Relaxed surfaces of Sc2TcCo (Fm-3m)

Miller indices refer to the conventional cell with roughly a = 6.3 Å. A slab's termination, or an adsorbate's site, needn't be the most stable one. Unless it was free, the lattice is the bulk crystal's, which may come from another functional.

A (111) slab (8 Co, 16 Sc and 8 Tc atoms), relaxed in r2SCAN+rVV10:
32
Lattice="4.4984 0 0 0 7.7915 0 0 0 29.677" pbc="T T F"
Sc 2.249 4.746 7.539
Sc 0 2.324 8.492
Tc 2.249 7.095 8.77
Co 2.249 3.783 9.448
Co 0 7.751 9.46
Sc 0 5.156 10.013
Sc 2.249 1.374 10.411
Tc 2.249 6.457 10.99
Tc 0 2.623 11.066
Sc 2.249 3.919 12.097
Sc 0 7.766 12.145
Co 0 5.222 12.889
Co 2.249 1.285 13.025
Sc 0 2.592 13.894
Sc 2.249 6.505 13.965
Tc 2.249 3.9 14.805
Tc 0 7.787 14.869
Sc 0 5.182 15.709
Sc 2.249 1.304 15.78
Co 0 2.611 16.649
Co 2.249 6.465 16.785
Sc 2.249 3.922 17.529
Sc 0 7.768 17.577
Tc 2.249 1.273 18.608
Tc 0 5.231 18.684
Sc 0 2.522 19.263
Sc 2.249 6.531 19.661
Co 0 0.113 20.226
Co 2.249 3.936 20.214
Tc 0 4.592 20.904
Sc 2.249 1.572 21.182
Sc 0 6.941 22.135

A (111) slab (8 Co, 16 Sc and 8 Tc atoms, net moment 0.8 μB), relaxed in r2SCAN+rVV10 with the first 12 atoms held:
32
Lattice="4.4984 0 0 0 7.7915 0 0 0 28.7536" pbc="T T F"
Sc 0 0 12.068
Sc 2.249 3.896 12.068
Tc 2.249 1.299 12.991
Tc 0 5.194 12.991
Sc 0 2.597 13.915
Sc 2.249 6.493 13.915
Co 0 0 14.839
Co 2.249 3.896 14.839
Sc 2.249 1.299 15.762
Sc 0 5.194 15.762
Tc 0 2.597 16.686
Tc 2.249 6.493 16.686
Co 2.61 1.217 7.895
Co 4.136 5.112 7.898
Sc 0.271 2.607 8.24
Sc 1.976 6.504 8.24
Tc 4.357 0.016 9.097
Tc 2.387 3.912 9.097
Sc 2.25 1.294 10.315
Sc 4.497 5.19 10.316
Co 0.012 2.595 11.06
Co 2.238 6.491 11.06
Sc 0 0 17.625
Sc 2.249 3.896 17.625
Co 2.249 1.299 18.589
Co 0 5.194 18.589
Sc 0 2.597 19.416
Sc 2.249 6.493 19.416
Tc 0 0 20.365
Tc 2.249 3.896 20.365
Sc 2.249 1.298 21.274
Sc 0 5.194 21.274

A (311) slab (12 Co, 24 Sc and 12 Tc atoms), relaxed in r2SCAN+rVV10:
48
Lattice="4.4984 0 0 0 15.0035 0 0 0 26.4108" pbc="T T F"
Tc 0 2.354 7.632
Sc 2.249 4.464 7.84
Sc 0 12.149 8.004
Co 2.249 2.074 8.556
Sc 0 6.669 8.793
Co 0 9.555 8.897
Sc 2.249 14.379 8.923
Tc 0 3.967 9.288
Tc 2.249 11.611 9.273
Sc 2.249 8.853 9.735
Sc 0 1.276 10.046
Co 2.249 6.018 10.142
Co 0 13.605 10.283
Sc 2.249 3.377 10.932
Sc 0 11.034 10.889
Tc 0 8.202 10.985
Tc 2.249 0.647 11.345
Sc 0 5.431 11.751
Sc 2.249 12.995 11.78
Co 2.249 10.201 12.182
Co 0 2.717 12.347
Sc 2.249 7.487 12.598
Sc 0 14.995 12.821
Tc 2.249 4.762 13.205
Tc 0 12.264 13.205
Sc 0 9.534 13.589
Sc 2.249 2.038 13.812
Co 0 6.808 14.063
Co 2.249 14.327 14.229
Sc 2.249 11.534 14.63
Sc 0 4.093 14.659
Tc 2.249 8.878 15.066
Tc 0 1.323 15.425
Sc 2.249 6.148 15.479
Sc 0 13.494 15.522
Co 0 10.923 16.127
Co 2.249 3.507 16.268
Sc 0 8.249 16.365
Sc 2.249 0.672 16.675
Tc 0 5.558 17.122
Tc 2.249 12.918 17.136
Sc 2.249 10.15 17.488
Co 0 14.973 17.513
Sc 0 2.855 17.617
Co 2.249 7.45 17.855
Sc 0 12.381 18.406
Sc 2.249 5.06 18.57
Tc 0 7.17 18.779

A (210) slab (16 Co, 32 Sc and 16 Tc atoms), relaxed in r2SCAN+rVV10:
64
Lattice="7.8317 0 0 2.5838 11.6179 0 0 0 26.2847" pbc="T T F"
Sc 7.754 1.665 7.609
Sc 5.13 7.474 7.609
Tc 6.482 4.599 7.946
Tc 3.858 10.408 7.946
Co 5.426 2.52 8.334
Co 2.802 8.329 8.334
Sc 3.923 0.051 8.825
Sc 9.131 5.86 8.825
Sc 2.699 2.953 8.914
Sc 7.907 8.762 8.914
Co 1.353 0.603 9.521
Tc 7.868 3.494 9.47
Co 6.561 6.412 9.521
Tc 5.244 9.303 9.47
Sc 6.507 1.14 10.352
Sc 5.192 4.1 10.391
Sc 3.883 6.949 10.352
Sc 2.568 9.909 10.391
Tc 3.884 1.728 10.915
Tc 9.091 7.537 10.915
Co 2.536 4.617 10.968
Co 7.744 10.426 10.968
Sc 7.843 5.218 11.742
Sc 5.219 11.027 11.742
Sc 1.325 2.31 11.751
Sc 6.533 8.119 11.751
Tc 7.825 0.006 12.417
Co 6.534 2.901 12.406
Tc 5.201 5.815 12.417
Co 3.911 8.71 12.406
Sc 5.213 0.58 13.132
Sc 2.589 6.389 13.132
Sc 3.91 3.487 13.152
Sc 9.118 9.296 13.152
Co 2.589 1.166 13.878
Tc 1.299 4.061 13.868
Co 7.797 6.975 13.878
Tc 6.507 9.87 13.868
Sc 7.798 1.757 14.533
Sc 6.488 4.658 14.543
Sc 5.174 7.566 14.533
Sc 3.864 10.467 14.543
Co 3.964 5.259 15.317
Co 9.172 11.068 15.317
Tc 5.24 2.339 15.37
Tc 2.616 8.148 15.37
Sc 2.617 2.927 15.933
Sc 1.308 5.776 15.894
Sc 7.824 8.736 15.933
Sc 6.515 11.585 15.894
Tc 1.255 0.573 16.814
Co 7.771 3.465 16.763
Tc 6.463 6.382 16.814
Co 5.147 9.273 16.763
Sc 6.424 1.114 17.371
Sc 3.8 6.923 17.371
Sc 5.201 4.016 17.459
Sc 2.577 9.825 17.459
Co 3.697 1.547 17.95
Co 8.905 7.356 17.95
Tc 7.85 5.277 18.338
Tc 5.226 11.086 18.338
Sc 1.369 2.402 18.676
Sc 6.577 8.211 18.676

A (100) slab (8 Co, 16 Sc and 8 Tc atoms), relaxed in r2SCAN+rVV10:
32
Lattice="4.4984 0 0 0 9.0317 0 0 0 27.6481" pbc="T T F"
Sc 0 2.443 7.396
Tc 2.249 0.518 8.035
Sc 2.249 5.49 8.123
Co 0 0.237 8.945
Tc 2.249 2.627 8.932
Co 0 4.365 9.103
Sc 0 6.757 10.442
Sc 0 2.264 10.706
Sc 2.249 9.029 10.659
Sc 2.249 4.533 10.913
Tc 0 9.005 12.144
Co 2.249 2.243 12.247
Co 2.249 6.787 12.198
Tc 0 4.551 12.252
Sc 0 6.776 13.694
Sc 0 2.248 13.836
Sc 2.249 9.028 13.814
Sc 2.249 4.5 13.955
Co 0 0.001 15.402
Tc 2.249 6.725 15.397
Tc 2.249 2.271 15.506
Co 0 4.489 15.452
Sc 0 6.743 16.737
Sc 2.249 9.012 16.944
Sc 0 2.247 16.99
Sc 2.249 4.519 17.208
Co 2.249 6.911 18.546
Co 2.249 2.008 18.705
Tc 0 8.65 18.718
Sc 0 5.787 19.527
Tc 0 1.726 19.615
Sc 2.249 8.833 20.253

A (100) slab (16 Co, 32 Sc and 16 Tc atoms), relaxed in r2SCAN+rVV10:
64
Lattice="4.4984 0 0 0 18.0634 0 0 0 27.6481" pbc="T T F"
Sc 2.249 0.002 7.54
Sc 0 2.3 7.549
Sc 2.249 4.721 7.531
Sc 0 15.624 7.503
Co 0 6.59 8.024
Tc 2.249 13.575 8.098
Tc 2.249 2.274 8.905
Co 0 4.533 9.019
Tc 2.249 6.672 8.987
Tc 2.249 15.727 8.992
Co 0 18.024 8.95
Co 0 13.713 9.137
Sc 0 2.229 10.625
Sc 2.249 4.456 10.648
Sc 2.249 8.988 10.599
Sc 0 11.409 10.623
Sc 2.249 0.039 10.65
Sc 0 6.715 10.699
Sc 0 15.873 10.72
Sc 2.249 13.577 10.817
Tc 0 9.084 12.117
Co 2.249 2.242 12.227
Co 2.249 6.796 12.173
Co 2.249 11.252 12.205
Tc 0 0.015 12.254
Tc 0 4.508 12.26
Tc 0 13.499 12.268
Co 2.249 15.822 12.254
Sc 0 2.256 13.819
Sc 2.249 4.519 13.811
Sc 0 6.807 13.766
Sc 2.249 9.046 13.791
Sc 0 15.786 13.837
Sc 2.249 18.049 13.829
Sc 0 11.259 13.857
Sc 2.249 13.498 13.882
Co 0 -0.001 15.421
Tc 2.249 2.226 15.394
Co 0 4.483 15.394
Tc 2.249 6.806 15.38
Co 0 9.053 15.443
Tc 2.249 15.797 15.388
Tc 2.249 11.221 15.53
Co 0 13.509 15.474
Sc 0 6.729 16.831
Sc 2.249 4.431 16.928
Sc 2.249 13.589 16.949
Sc 2.249 0.012 17.023
Sc 0 2.202 16.997
Sc 2.249 8.896 17.025
Sc 0 11.317 17.049
Sc 0 15.848 17
Co 2.249 6.591 18.511
Co 2.249 15.771 18.629
Co 2.249 2.28 18.697
Tc 0 4.579 18.656
Tc 0 13.632 18.661
Tc 0 18.03 18.743
Tc 0 6.729 19.55
Co 2.249 13.714 19.624
Sc 0 2.239 20.108
Sc 2.249 4.681 20.146
Sc 0 15.584 20.117
Sc 2.249 18.005 20.099
